Relaxed structures: Ti3TaSn2

In Ti3TaSn2, every Ti atom was replaced by Sc, Zr or Hf. Each began in the structure of Ti3TaSn2, and the atoms and the lattice relaxed within its symmetry.

Ti3TaSn2 (P-3m1), relaxed in PBEsol (VASP):
{"group": "P-3m1", "cell": {"a": 4.651, "c": 5.663}, "sites": [["Sn", "2d", "1/3", "2/3", 0.7851], ["Ta", "1b", 0, 0, 0.5], ["Ti", "1a", 0, 0, 0], ["Ti", "2d", "1/3", "2/3", 0.3008]]}

Sc3TaSn2 (P-3m1), relaxed in PBEsol (VASP):
{"group": "P-3m1", "cell": {"a": 4.883, "c": 5.967}, "sites": [["Sc", "1a", 0, 0, 0], ["Sc", "2d", "1/3", "2/3", 0.296], ["Sn", "2d", "1/3", "2/3", 0.7721], ["Ta", "1b", 0, 0, 0.5]]}

Zr3TaSn2 (P-3m1), relaxed in PBEsol (VASP):
{"group": "P-3m1", "cell": {"a": 4.92, "c": 5.914}, "sites": [["Sn", "2d", "1/3", "2/3", 0.7779], ["Ta", "1b", 0, 0, 0.5], ["Zr", "1a", 0, 0, 0], ["Zr", "2d", "1/3", "2/3", 0.2927]]}

Hf3TaSn2 (P-3m1), relaxed in PBEsol (VASP):
{"group": "P-3m1", "cell": {"a": 4.876, "c": 5.866}, "sites": [["Hf", "1a", 0, 0, 0], ["Hf", "2d", "1/3", "2/3", 0.2949], ["Sn", "2d", "1/3", "2/3", 0.7811], ["Ta", "1b", 0, 0, 0.5]]}

Hf3TaSn2 (P-3m1), held on the lattice of Ti3TaSn2, relaxed in r2SCAN (VASP):
{"group": "P-3m1", "cell": {"a": 4.694, "c": 5.713}, "sites": [["Hf", "1a", 0, 0, 0], ["Hf", "2d", "1/3", "2/3", 0.2973], ["Sn", "2d", "1/3", "2/3", 0.7842], ["Ta", "1b", 0, 0, 0.5]]}

Hf3TaSn2 (P-3m1), held on the lattice of Ti3TaSn2, relaxed in PBEsol (VASP):
{"group": "P-3m1", "cell": {"a": 4.651, "c": 5.663}, "sites": [["Hf", "1a", 0, 0, 0], ["Hf", "2d", "1/3", "2/3", 0.2991], ["Sn", "2d", "1/3", "2/3", 0.787], ["Ta", "1b", 0, 0, 0.5]]}
